Relaxed structures: Fd-3m LaRu2(100) on I-4 Cu2ZnSnS4(100)

2 cells of LaRu2(100) on 1 of Cu2ZnSnS4(100), with [011] along [010]; the film is strained by −0.4% and −0.6% in the plane and +1.2% along its normal. The learned potential PET-MAD placed the film on the substrate, for up to three pairs of terminations. DFT then relaxed up to 6 Å on each side of the interface, with the rest of the substrate held and the rest of the film rigid, and the same atoms of each slab alone.

The interface (18 Cu, 14 La, 28 Ru, 36 S, 9 Sn and 9 Zn atoms), relaxed in r2SCAN+rVV10:
114
Lattice="5.3958 0 0 0 10.7689 0 0 0 50.4" pbc="T T F"
S 1.843 4.797 6.646
S 3.369 6.274 6.75
Sn 2.123 8.341 7.861
Zn 5.387 5.524 8.036
Cu 2.264 3.329 8.236
Cu 0.347 10.395 8.626
S 1.499 1.409 9.169
S 4.068 4.079 9.322
S 4.008 9.297 9.334
S 1.252 6.74 9.545
Cu 2.706 5.37 10.639
Zn 2.773 10.751 10.632
Sn 0.036 2.68 10.724
Cu 5.345 8.118 10.787
S 4.066 6.667 11.991
S 1.294 9.521 12.001
S 4.011 1.289 12.117
S 1.458 4.083 12.1
Cu 0 0 13.397
Cu 2.698 2.692 13.397
Zn 0 5.385 13.397
Sn 2.698 8.077 13.397
S 1.393 1.3 14.667
S 3.968 4.085 14.702
S 1.305 6.684 14.824
S 4.125 9.469 14.789
Zn 2.698 0 16.095
Sn 0 2.692 16.095
Cu 2.698 5.385 16.095
Cu 0 8.077 16.095
S 4.091 6.684 17.365
S 1.27 9.469 17.4
S 4.003 1.3 17.522
S 1.428 4.085 17.487
Cu 0 0 18.793
Cu 2.698 2.692 18.793
Zn 0 5.385 18.793
Sn 2.698 8.077 18.793
S 1.393 1.3 20.063
S 3.968 4.085 20.098
S 1.305 6.684 20.22
S 4.125 9.469 20.185
Zn 2.698 0 21.49
Sn 0 2.692 21.49
Cu 2.698 5.385 21.49
Cu 0 8.077 21.49
S 4.091 6.684 22.761
S 1.27 9.469 22.795
S 4.003 1.3 22.918
S 1.428 4.085 22.883
Cu 0 0 24.188
Cu 2.698 2.692 24.188
Zn 0 5.385 24.188
Sn 2.698 8.077 24.188
S 1.423 1.29 25.478
S 3.934 4.08 25.462
S 1.306 6.661 25.602
S 4.12 9.498 25.589
Sn 5.362 2.692 26.835
Cu 2.596 5.289 26.901
Cu 5.381 8.076 26.857
Zn 2.61 10.675 26.958
S 4.104 6.58 27.96
S 1.389 9.232 28.214
S 3.979 1.405 28.426
S 1.353 4.022 28.402
Cu 0.222 0.091 29.204
Zn 5.383 5.526 29.487
Cu 2.452 2.674 29.855
La 3.288 7.959 30.158
Sn 2.177 0.248 30.848
S 3.384 4.756 30.993
S 0.71 7.206 31.143
La 5.049 2.297 31.397
Ru 2.377 3.324 32.581
Ru 2.359 6.223 32.612
Ru 1.794 8.816 32.663
Ru 2.076 0.728 33.346
La 5.126 5.231 33.327
La 4.641 10.012 33.362
Ru 3.419 7.586 34.416
Ru 0.648 2.307 34.523
Ru 3.645 2.31 34.469
Ru 0.699 7.667 34.643
La 2.302 4.942 35.501
La 1.958 10.26 35.679
Ru 4.673 0.811 36.44
Ru 4.967 3.619 36.405
Ru 4.94 6.23 36.495
Ru 4.712 8.875 36.474
La 2.138 2.188 37.487
La 2.138 7.572 37.487
Ru 0.762 4.878 38.396
Ru 3.512 4.881 38.398
Ru 0.762 10.263 38.396
Ru 3.512 10.265 38.398
La 4.835 2.188 39.461
La 4.835 7.573 39.461
Ru 2.135 0.733 40.399
Ru 2.137 3.626 40.406
Ru 2.135 6.117 40.399
Ru 2.137 9.01 40.406
La 4.836 4.877 41.292
La 4.836 10.262 41.292
Ru 0.946 2.184 42.353
Ru 3.325 2.184 42.36
Ru 0.946 7.569 42.353
Ru 3.325 7.569 42.36
Ru 4.838 0.75 43.79
Ru 4.833 3.575 43.789
La 2.133 4.88 43.825
Ru 4.838 6.134 43.79
Ru 4.833 8.959 43.789
La 2.133 10.264 43.825

The strained slab of Fd-3m LaRu2(100) alone (14 La and 28 Ru atoms), relaxed in r2SCAN+rVV10:
42
Lattice="5.3958 0 0 0 10.7689 0 0 0 25.6" pbc="T T F"
La 0.531 2.034 6.591
La 3.895 7.518 6.593
Ru 2.395 0.675 7.835
Ru 2.387 3.496 7.832
Ru 2.058 6.066 7.83
Ru 2.028 8.891 7.846
La 4.92 4.789 8.671
La 4.911 10.171 8.743
Ru 3.793 2.118 9.545
Ru 0.641 7.471 9.548
Ru 0.934 2.098 9.604
Ru 3.497 7.458 9.61
La 2.205 4.785 10.667
La 2.227 10.171 10.677
Ru 4.92 0.798 11.624
Ru 4.891 3.387 11.597
Ru 4.911 6.173 11.603
Ru 4.934 8.765 11.619
La 2.217 2.092 12.578
La 2.217 7.476 12.578
Ru 0.842 4.782 13.487
Ru 3.592 4.785 13.489
Ru 0.842 10.166 13.487
Ru 3.592 10.169 13.489
La 4.915 2.092 14.552
La 4.915 7.476 14.552
Ru 2.214 0.636 15.49
Ru 2.217 3.529 15.497
Ru 2.214 6.021 15.49
Ru 2.217 8.914 15.497
La 4.916 4.781 16.383
La 4.916 10.165 16.383
Ru 1.026 2.088 17.444
Ru 1.026 7.473 17.444
Ru 3.405 2.088 17.451
Ru 3.405 7.472 17.451
Ru 4.918 0.653 18.881
Ru 4.912 3.479 18.88
La 2.212 4.783 18.916
Ru 4.918 6.038 18.881
Ru 4.912 8.863 18.88
La 2.212 10.168 18.916

The interface (18 Cu, 14 La, 28 Ru, 36 S, 9 Sn and 9 Zn atoms), relaxed in r2SCAN+rVV10:
114
Lattice="5.3958 0 0 0 10.7689 0 0 0 50.4" pbc="T T F"
S 1.843 4.797 6.565
S 3.369 6.274 6.669
Sn 2.123 8.341 7.779
Zn 5.387 5.524 7.955
Cu 2.264 3.329 8.154
Cu 0.347 10.395 8.544
S 1.499 1.409 9.087
S 4.068 4.079 9.24
S 4.008 9.297 9.252
S 1.252 6.74 9.463
Sn 0.036 2.68 10.643
Cu 2.706 5.37 10.558
Zn 2.773 10.751 10.551
Cu 5.345 8.118 10.705
S 4.066 6.667 11.91
S 1.294 9.521 11.92
S 4.011 1.289 12.036
S 1.458 4.083 12.018
Cu 0 0 13.315
Cu 2.698 2.692 13.315
Zn 0 5.385 13.315
Sn 2.698 8.077 13.315
S 1.393 1.3 14.586
S 3.968 4.085 14.62
S 1.305 6.684 14.743
S 4.125 9.469 14.708
Zn 2.698 0 16.013
Sn 0 2.692 16.013
Cu 2.698 5.385 16.013
Cu 0 8.077 16.013
S 4.091 6.684 17.283
S 1.27 9.469 17.318
S 4.003 1.3 17.441
S 1.428 4.085 17.406
Cu 0 0 18.711
Cu 2.698 2.692 18.711
Zn 0 5.385 18.711
Sn 2.698 8.077 18.711
S 1.393 1.3 19.981
S 3.968 4.085 20.016
S 1.305 6.684 20.138
S 4.125 9.469 20.104
Zn 2.698 0 21.409
Sn 0 2.692 21.409
Cu 2.698 5.385 21.409
Cu 0 8.077 21.409
S 4.091 6.684 22.679
S 1.27 9.469 22.714
S 4.003 1.3 22.836
S 1.428 4.085 22.802
Cu 0 0 24.107
Cu 2.698 2.692 24.107
Zn 0 5.385 24.107
Sn 2.698 8.077 24.107
S 1.413 1.28 25.332
S 3.955 4.112 25.402
S 1.273 6.697 25.547
S 4.155 9.442 25.515
Sn 5.373 2.655 26.741
Cu 2.655 5.378 26.845
Zn 2.632 10.699 26.785
Cu 5.311 7.99 26.955
S 3.886 1.375 28.163
S 1.487 3.888 28.178
S 3.835 6.734 28.229
S 1.508 9.255 28.172
Zn 0.46 5.883 28.495
Cu 0.068 10.659 28.914
Sn 3.39 9.36 30.076
Ru 4.149 1.188 30.606
S 1.171 6.621 30.564
Cu 1.545 0.922 30.68
S 3.839 3.531 30.683
Ru 3.537 6.746 30.709
La 1.115 3.836 31.249
La 0.604 9.166 31.722
Ru 3.278 10.667 32.624
Ru 3.548 2.581 32.75
Ru 3.452 5.273 32.725
Ru 3.36 8.113 32.846
La 0.669 6.474 33.614
La 0.683 1.159 33.652
Ru 4.901 3.8 34.486
Ru 2.012 3.888 34.476
Ru 4.684 9.204 34.604
Ru 1.937 9.159 34.658
La 3.356 1.176 35.652
La 3.38 6.489 35.652
Ru 0.674 2.61 36.566
Ru 0.666 5.201 36.565
Ru 0.674 7.994 36.566
Ru 0.666 10.585 36.565
La 3.367 3.903 37.56
La 3.367 9.288 37.56
Ru 1.993 1.212 38.471
Ru 4.743 1.209 38.47
Ru 1.993 6.596 38.471
Ru 4.743 6.594 38.47
La 0.673 3.921 39.486
La 0.673 9.305 39.486
Ru 3.374 2.352 40.406
Ru 3.374 7.736 40.406
Ru 3.37 5.258 40.479
Ru 3.37 10.642 40.479
La 0.674 1.224 41.495
La 0.674 6.609 41.495
Ru 2.172 3.829 42.325
Ru 4.581 3.828 42.324
Ru 2.172 9.213 42.325
Ru 4.581 9.212 42.324
La 3.377 1.123 43.601
La 3.377 6.508 43.601
Ru 0.677 4.853 43.841
Ru 0.677 10.238 43.841

The strained slab of Fd-3m LaRu2(100) alone (14 La and 28 Ru atoms), relaxed in r2SCAN+rVV10:
42
Lattice="5.3958 0 0 0 10.7689 0 0 0 25.92" pbc="T T F"
Ru 4.41 1.11 6.542
Ru 2.642 6.494 6.543
La 0.829 3.813 6.934
La 0.836 9.211 6.932
Ru 3.608 2.623 8.117
Ru 3.446 4.998 8.123
Ru 3.438 8.01 8.116
Ru 3.6 10.385 8.123
La 0.925 1.133 9.061
La 0.723 6.517 9.052
Ru 4.957 3.8 10.029
Ru 2.087 3.858 10.024
Ru 2.088 9.183 10.028
Ru 4.96 9.238 10.023
La 3.546 1.132 11.074
La 3.497 6.517 11.073
Ru 0.828 2.526 12.024
Ru 0.819 5.118 12.023
Ru 0.828 7.911 12.024
Ru 0.819 10.502 12.023
La 3.521 3.82 13.019
La 3.521 9.205 13.019
Ru 2.146 1.129 13.929
Ru 4.897 1.126 13.928
Ru 2.146 6.513 13.929
Ru 4.897 6.511 13.928
La 0.827 3.838 14.944
La 0.827 9.222 14.944
Ru 3.528 2.269 15.864
Ru 3.524 5.175 15.938
Ru 3.528 7.653 15.864
Ru 3.524 10.559 15.938
La 0.828 1.141 16.953
La 0.828 6.526 16.953
Ru 2.326 3.746 17.783
Ru 4.735 3.745 17.782
Ru 2.326 9.13 17.783
Ru 4.735 9.129 17.782
La 3.531 1.04 19.059
La 3.531 6.425 19.059
Ru 0.831 4.77 19.299
Ru 0.831 10.155 19.299

The interface (18 Cu, 14 La, 28 Ru, 36 S, 9 Sn and 9 Zn atoms), relaxed in r2SCAN+rVV10:
114
Lattice="5.3958 0 0 0 10.7689 0 0 0 50.4" pbc="T T F"
S 1.429 9.623 6.596
S 3.938 6.584 6.661
Sn 2.661 8.156 7.91
Cu 0.255 10.191 8.303
Zn 5.148 5.97 8.361
Cu 2.686 2.675 9.128
S 1.24 1.166 9.454
S 4.138 4.163 9.506
S 1.423 6.748 9.604
S 4.058 9.38 9.584
Cu 2.729 5.372 10.881
Cu 0.019 8.05 10.865
Zn 2.709 10.719 10.878
Sn 0.029 2.676 10.969
S 4.102 6.687 12.181
S 1.262 9.462 12.219
S 3.975 1.28 12.344
S 1.463 4.11 12.315
Cu 0 0 13.607
Cu 2.698 2.692 13.607
Zn 0 5.385 13.607
Sn 2.698 8.077 13.607
S 1.393 1.3 14.878
S 3.968 4.085 14.912
S 1.305 6.684 15.035
S 4.125 9.469 15
Zn 2.698 0 16.305
Sn 0 2.692 16.305
Cu 2.698 5.385 16.305
Cu 0 8.077 16.305
S 4.091 6.684 17.576
S 1.27 9.469 17.61
S 4.003 1.3 17.733
S 1.428 4.085 17.698
Cu 0 0 19.003
Cu 2.698 2.692 19.003
Zn 0 5.385 19.003
Sn 2.698 8.077 19.003
S 1.393 1.3 20.273
S 3.968 4.085 20.308
S 1.305 6.684 20.43
S 4.125 9.469 20.396
Zn 2.698 0 21.701
Sn 0 2.692 21.701
Cu 2.698 5.385 21.701
Cu 0 8.077 21.701
S 4.091 6.684 22.971
S 1.27 9.469 23.006
S 4.003 1.3 23.128
S 1.428 4.085 23.094
Cu 0 0 24.399
Cu 2.698 2.692 24.399
Zn 0 5.385 24.399
Sn 2.698 8.077 24.399
S 1.401 1.301 25.623
S 3.933 4.131 25.699
S 1.274 6.692 25.836
S 4.165 9.426 25.812
Sn 0.087 2.8 27.013
Zn 2.614 10.669 27.043
Cu 2.576 5.375 27.162
Cu 5.386 8.039 27.272
S 3.895 1.502 28.317
S 4.122 6.471 28.401
S 1.564 9.244 28.456
Cu 5.268 10.577 28.634
S 1.386 4.042 28.653
Zn 4.831 4.612 30.014
Cu 4.307 2.018 30.491
Sn 3.424 7.11 30.653
S 4.396 10.313 30.786
S 0.772 7.088 31.19
La 1.719 9.992 31.29
La 2.058 4.117 31.62
Ru 4.761 5.636 32.504
Ru 4.622 8.661 32.468
Ru 4.645 3.041 32.711
Ru 4.566 0.554 32.794
La 2.114 7.113 33.676
La 1.869 1.73 33.888
Ru 3.166 9.83 34.502
Ru 0.614 9.873 34.478
Ru 0.571 4.485 34.605
Ru 3.422 4.463 34.597
La 4.789 7.244 35.583
La 4.543 1.804 35.773
Ru 2.059 5.806 36.546
Ru 1.87 0.393 36.644
Ru 1.857 3.286 36.575
Ru 2.062 8.606 36.562
La 4.641 4.553 37.558
La 4.641 9.937 37.558
Ru 0.621 1.861 38.468
Ru 3.266 1.859 38.467
Ru 0.621 7.246 38.468
Ru 3.266 7.243 38.467
La 1.943 4.553 39.531
La 1.943 9.938 39.531
Ru 4.641 0.606 40.476
Ru 4.638 3.098 40.469
Ru 4.641 5.991 40.476
Ru 4.638 8.482 40.469
La 1.944 1.858 41.362
La 1.944 7.242 41.362
Ru 0.433 4.549 42.431
Ru 3.45 4.549 42.423
Ru 0.433 9.934 42.431
Ru 3.45 9.934 42.423
Ru 1.941 0.555 43.86
La 4.637 1.86 43.895
Ru 1.946 3.115 43.861
Ru 1.941 5.94 43.86
La 4.637 7.245 43.895
Ru 1.946 8.499 43.861
